Relaxed structures: amorphous Fe47Co25Zr18Hf10

A learned potential made each cell by melting and quenching, and DFT then relaxed it at 0 K.

A cell of the glass, with its volume free (Co24Fe46Hf10Zr18), relaxed in r2SCAN:
98
Lattice="11.2401 0 0 0 11.2401 0 0 0 11.2401" pbc="T T T"
Fe 5.82 6.443 0.145
Co 2.955 2.602 0.194
Zr 10.17 7.895 0.222
Fe 6.745 2.099 0.251
Fe 11.037 10.954 0.312
Fe 2.425 9.479 0.759
Fe 5.086 9.137 0.927
Co 7.608 8.193 1.063
Fe 7.954 5.821 1.218
Co 6.936 10.721 1.232
Hf 4.687 0.795 1.36
Co 8.319 3.387 1.514
Fe 8.755 1.003 1.572
Hf 1.537 4.379 1.565
Fe 10.675 2.526 1.787
Hf 5.481 4.191 1.783
Zr 1.727 0.871 1.893
Zr 3.432 7.031 1.873
Co 9.132 9.883 1.927
Co 0.587 6.791 2.255
Fe 0.341 9.266 2.373
Fe 9.917 4.932 2.459
Fe 6.162 6.775 2.569
Co 6.836 2.03 2.775
Fe 3.547 9.956 2.871
Fe 10.565 0.247 3.039
Fe 3.253 3.168 3.028
Hf 9.252 7.398 3.152
Hf 6.449 9.331 3.281
Co 7.39 4.826 3.433
Co 8.026 0.263 3.705
Co 2.628 5.661 3.805
Co 2.057 8.343 3.777
Co 5.65 0.421 4.052
Co 4.416 7.551 4.141
Fe 3.388 1.041 4.169
Fe 0.919 1.927 4.217
Zr 9.218 2.643 4.174
Co 9.186 9.624 4.247
Fe 5.24 2.741 4.332
Fe 4.88 5.202 4.252
Fe 1.506 10.647 4.251
Zr 0.361 4.816 4.456
Fe 9.036 5.475 4.888
Fe 11.223 8.657 4.903
Hf 6.839 6.99 5.184
Hf 2.925 3.616 5.625
Zr 4.187 9.842 5.64
Zr 10.388 0.124 5.715
Fe 7.125 10.196 5.712
Fe 7.212 1.305 5.851
Zr 2.027 7.092 6.044
Zr 7.022 4.029 6.087
Fe 8.821 8.442 6.138
Fe 10.537 6.726 6.209
Fe 2.041 0.875 6.25
Co 0.3 2.55 6.434
Fe 4.592 6.545 6.369
Fe 4.614 1.411 6.55
Fe 1.624 9.762 6.554
Fe 9.934 4.34 6.722
Fe 9.159 2.145 7.341
Co 1.029 4.739 7.258
Fe 8.412 6.261 7.318
Fe 6.495 8.501 7.272
Fe 10.841 8.975 7.371
Fe 4.74 3.754 7.467
Fe 5.603 10.722 7.975
Fe 4.205 8.396 8.064
Zr 8.363 10.706 8.075
Fe 3.122 10.979 8.107
Zr 0.3 0.433 8.529
Hf 6.678 2.162 8.484
Hf 2.48 2.501 8.484
Hf 6.141 5.945 8.537
Zr 2.994 5.795 8.574
Fe 10.954 3.312 8.716
Fe 8.573 4.271 8.73
Zr 10.935 6.352 8.747
Co 8.885 8.111 8.674
Zr 1.687 8.887 9.348
Co 10.418 9.62 9.557
Fe 4.463 1.108 9.691
Zr 6.559 8.714 9.93
Co 1.468 4.388 10.056
Co 8.245 6.418 10.146
Zr 4.82 3.712 10.188
Co 4.159 10.049 10.155
Fe 6.552 0.1 10.282
Zr 9.191 1.742 10.288
Fe 3.897 7.661 10.438
Fe 2.305 0.34 10.504
Co 7.343 4.236 10.702
Fe 0.673 2.233 10.809
Co 8.685 10.238 10.862
Zr 10.171 4.607 11.112
Fe 1.427 6.586 11.107
Co 3.469 5.399 11.185

A cell of the glass, with its volume free (Co26Fe48Hf10Zr18), relaxed in r2SCAN:
102
Lattice="11.3572 0 0 0 11.3572 0 0 0 11.3572" pbc="T T T"
Co 9.958 0.834 0.32
Zr 1.268 4.433 0.287
Fe 3.142 6.756 0.335
Co 6.614 3.737 0.39
Fe 2.74 2.043 0.549
Hf 6.328 6.526 0.476
Fe 4.586 8.749 0.451
Co 3.546 11.029 0.679
Co 5.889 10.899 0.775
Fe 7.354 1.494 1.131
Co 8.481 7.768 1.332
Fe 3.969 4.553 1.388
Fe 0.482 1.937 1.478
Co 8.517 5.323 1.505
Hf 8.483 10.433 1.829
Zr 1.904 8.858 1.969
Co 10.691 9.218 1.984
Co 6.381 8.876 2.177
Zr 4.973 2.129 2.437
Fe 9.668 1.567 2.51
Fe 6.161 4.867 2.533
Fe 2.007 5.811 2.533
Zr 10.695 6.821 2.504
Fe 7.97 3.248 2.584
Fe 4.19 9.941 2.637
Fe 0.273 11.211 2.64
Fe 2.184 3.242 2.669
Fe 2.523 0.614 2.791
Zr 4.407 7.145 2.847
Zr 10.705 3.987 2.869
Fe 6.108 11.093 3.136
Fe 7.273 7.035 3.178
Co 7.72 1.195 3.819
Fe 3.964 4.597 3.785
Fe 9.108 8.563 3.966
Fe 0.532 1.934 4.116
Co 0.133 9.075 4.337
Co 6.252 3.498 4.383
Co 1.5 7.088 4.44
Hf 8.343 5.099 4.526
Co 2.759 9.108 4.452
Fe 3.307 2.209 4.596
Co 5.323 8.936 4.737
Fe 4.181 11.154 4.663
Zr 10.026 11.21 4.662
Fe 7.44 10.233 4.885
Fe 9.194 2.553 4.971
Co 5.832 5.868 4.955
Zr 1.541 4.436 5.212
Zr 1.718 11.328 5.643
Zr 5.785 1.498 5.663
Zr 3.598 6.802 5.89
Hf 10.421 7 5.857
Hf 7.373 7.715 5.924
Fe 4.442 3.99 6.02
Fe 10.387 4.216 6.213
Fe 1.342 8.557 6.437
Fe 11.044 1.841 6.562
Co 5.713 10.497 6.594
Co 7.299 3.481 6.706
Fe 9.283 9.367 6.656
Co 3.576 9.553 6.678
Fe 2.561 2.488 6.852
Zr 8.485 0.71 7.12
Co 8.448 5.623 7.14
Fe 1.075 6.148 7.254
Fe 5.392 8.288 7.42
Fe 11.103 10.673 7.422
Fe 3.741 0.635 7.771
Zr 5.954 5.529 7.804
Fe 2.999 4.776 7.865
Co 4.798 2.901 8.075
Fe 9.168 3.362 8.106
Co 7.316 9.764 8.111
Fe 6.103 0.895 8.222
Fe 1.209 1 8.293
Fe 2.062 10.05 8.361
Hf 0.453 3.646 8.491
Co 10.234 5.628 8.645
Hf 0.031 8.133 8.809
Hf 3.171 7.512 8.855
Zr 8.332 7.532 9.031
Fe 10.264 1.272 9.131
Fe 9.544 10.087 9.109
Fe 6.989 2.968 9.234
Fe 2.784 2.664 9.357
Hf 4.893 10.156 9.447
Co 1.528 5.805 9.608
Fe 5.737 7.612 9.622
Fe 7.798 5.038 9.896
Fe 2.691 0.355 10.047
Zr 7.8 0.219 10.235
Zr 4.377 4.731 10.247
Co 0.726 1.931 10.513
Hf 5.043 1.684 10.641
Co 2.507 9.208 10.627
Zr 0.409 10.613 10.907
Fe 10.055 6.125 11.007
Co 7.136 9.084 11.024
Fe 9.906 8.65 11.148
Zr 9.438 3.248 11.159
Fe 0.821 7.462 11.298

A cell of the glass, with its volume free (Co24Fe46Hf10Zr18), relaxed in r2SCAN:
98
Lattice="11.2494 0 0 0 11.2494 0 0 0 11.2494" pbc="T T T"
Hf 1.272 2.647 0.245
Co 5.304 11.006 0.447
Fe 7.953 3.104 0.46
Fe 3.729 6.987 0.47
Co 7.663 0.634 0.74
Fe 9.925 1.533 0.715
Co 3.655 4.019 0.685
Fe 7.212 9.602 0.818
Co 0.248 0.009 1.032
Fe 6.871 7.149 1.414
Fe 9.084 8.349 1.47
Co 11.237 9.173 1.745
Zr 5.525 2.317 1.905
Fe 2.226 8.63 1.878
Zr 2.984 0.278 1.983
Hf 10.287 4.168 2.036
Co 10.862 6.857 1.95
Fe 7.487 4.685 2.122
Zr 1.86 5.621 2.184
Zr 4.91 8.868 2.188
Fe 9.241 10.663 2.327
Zr 4.931 5.461 2.441
Fe 2.692 2.966 2.564
Fe 0.316 1.636 2.74
Fe 6.598 11.073 2.797
Fe 8.679 6.519 3.019
Zr 8.468 1.95 3.054
Fe 7.397 8.778 3.372
Fe 0.644 10.501 3.445
Co 3.538 7.217 3.737
Fe 1.122 7.935 3.917
Fe 6.443 3.791 4.041
Fe 10.869 5.932 4.139
Fe 2.86 9.667 4.07
Fe 4.648 11.225 4.319
Fe 4.214 2.461 4.405
Co 1.428 3.724 4.376
Zr 9.972 8.822 4.445
Fe 10.591 2.901 4.512
Fe 8.677 4.514 4.495
Co 3.866 4.694 4.505
Fe 6.562 6.391 4.453
Co 8.097 10.901 4.671
Co 10.344 0.456 4.75
Co 6.293 1.588 4.799
Hf 2.107 0.978 4.9
Fe 5.19 8.717 4.951
Fe 1.908 5.899 5.12
Fe 8.86 6.631 5.571
Fe 2.717 8.118 5.894
Fe 7.616 8.736 5.902
Hf 8.459 2.248 6.018
Fe 4.412 6.398 5.969
Fe 0.899 9.866 6.031
Co 0.403 7.461 6.365
Fe 3.644 10.26 6.39
Zr 5.863 4.065 6.484
Hf 10.89 4.814 6.562
Zr 6.293 10.873 6.562
Fe 4.274 1.48 6.722
Hf 2.663 3.687 6.71
Zr 0.177 1.678 6.909
Fe 6.734 6.769 6.983
Co 8.326 4.908 7.153
Co 5.075 8.437 7.311
Co 2.486 6.143 7.422
Hf 9.245 10.84 7.499
Fe 2.054 0.08 7.707
Zr 9.557 7.685 7.984
Fe 6.793 1.72 8.159
Fe 9.55 2.815 8.207
Fe 7.25 8.969 8.283
Co 4.839 5.885 8.397
Co 0.175 9.762 8.384
Zr 2.638 8.507 8.538
Fe 0.549 6.376 8.658
Fe 0.652 3.676 8.891
Hf 4.562 3.067 8.99
Co 9.805 5.216 9.024
Co 2.254 1.96 9.08
Co 7.293 6.209 9.118
Zr 4.54 11.121 9.119
Fe 7.605 3.789 9.263
Fe 10.997 1.186 9.577
Co 7.088 10.751 9.745
Fe 8.565 1.419 9.847
Hf 2.69 5.277 9.952
Zr 5.686 8.116 10.19
Zr 1.737 10.827 10.432
Fe 6.199 1.781 10.525
Fe 9.991 3.427 10.52
Zr 9.595 10.11 10.598
Hf 5.862 4.968 10.931
Zr 0.727 7.791 10.931
Fe 0.221 5.225 10.983
Co 3.805 1.834 11.129
Co 3.495 9.204 11.124
Zr 8.849 6.076 11.246

A cell of the glass, with its volume free (Co26Fe48Hf10Zr18), relaxed in r2SCAN:
102
Lattice="11.3513 0 0 0 11.3513 0 0 0 11.3513" pbc="T T T"
Co 5.575 7.944 0.089
Fe 5.043 3.047 0.248
Fe 5.17 5.557 0.196
Hf 3.907 0.605 0.346
Fe 10.861 9.804 0.624
Fe 11.132 3.001 0.671
Zr 7.787 1.754 0.788
Co 7.509 6.584 0.895
Zr 2.973 7.145 0.861
Fe 0.398 5.692 1.006
Fe 2.12 9.766 1.122
Fe 0.842 0.576 1.168
Fe 9.767 7.581 1.259
Co 2.372 2.338 1.715
Zr 9.169 4.649 1.749
Fe 4.603 9.516 1.65
Fe 6.372 4.276 1.871
Fe 3.737 4.435 1.969
Hf 7.512 9.23 1.951
Fe 0.695 7.913 2.11
Fe 9.896 11.188 2.144
Fe 5.995 0.209 2.331
Co 4.917 2.293 2.442
Fe 9.994 2.07 2.649
Zr 5.463 6.927 2.691
Hf 3.134 0.085 3.107
Fe 2.251 5.95 3.124
Fe 0.751 10.193 3.078
Co 8.427 6.901 3.236
Fe 2.853 8.602 3.194
Hf 0.593 3.799 3.258
Fe 10.77 6.221 3.352
Co 0.652 1.164 3.485
Hf 7.554 2.727 3.737
Zr 10.104 8.783 3.925
Fe 2.94 2.598 4.017
Co 7.302 5.174 3.967
Hf 8.251 11.253 4.135
Zr 4.858 4.357 4.308
Zr 5.261 9.601 4.447
Co 9.619 4.44 4.524
Co 5.668 1.205 4.593
Co 1.102 7.364 4.595
Co 7.581 8.629 4.609
Fe 3.56 6.995 4.855
Co 9.955 2.204 5.02
Fe 10.828 11.064 5.21
Fe 2.314 4.707 5.297
Fe 6.066 6.772 5.329
Fe 3.641 0.733 5.54
Zr 2.144 9.676 5.66
Fe 0.09 5.431 5.8
Hf 1.083 1.841 5.919
Hf 8.906 6.618 6.081
Co 6.978 10.818 6.147
Fe 8.077 1.547 6.368
Fe 3.781 3.063 6.388
Zr 7.027 4.123 6.445
Fe 9.136 9.625 6.518
Fe 11.174 8.23 6.604
Fe 4.246 5.486 6.76
Fe 4.43 7.976 6.804
Co 1.999 6.795 6.857
Co 6.778 8.646 6.851
Fe 4.813 10.35 7.029
Co 9.932 0.576 7.296
Zr 5.539 1.509 7.434
Hf 10.075 3.454 7.425
Fe 0.452 10.631 7.547
Fe 2.741 0.509 7.681
Fe 6.308 6.458 7.695
Zr 1.979 4.127 8.002
Fe 10.852 6.161 8.005
Fe 3.035 9.333 8.271
Co 8.276 7.681 8.423
Co 0.783 1.729 8.474
Co 8.16 5.004 8.564
Co 1.082 8.211 8.556
Zr 7.535 10.806 8.715
Fe 7.854 2.487 8.764
Fe 5.665 8.739 8.998
Zr 5.344 4.127 9.077
Zr 3.732 6.808 9.222
Hf 10.167 9.221 9.245
Co 4.548 11.033 9.275
Fe 3.542 1.996 9.417
Fe 11.333 3.931 9.819
Fe 1.137 6.092 9.752
Co 6.726 6.454 9.947
Zr 10.212 1.035 10.038
Zr 1.561 10.719 10.022
Fe 6.075 1.397 10.125
Co 9.249 3.399 10.444
Zr 9.615 6.181 10.356
Fe 7.802 8.505 10.634
Co 1.499 1.954 10.661
Fe 3.762 9.285 10.67
Co 7.266 4.339 10.985
Fe 0.761 8.056 10.976
Zr 2.555 4.207 11.096
Co 6.12 10.367 11.158
Fe 8.575 10.642 11.333
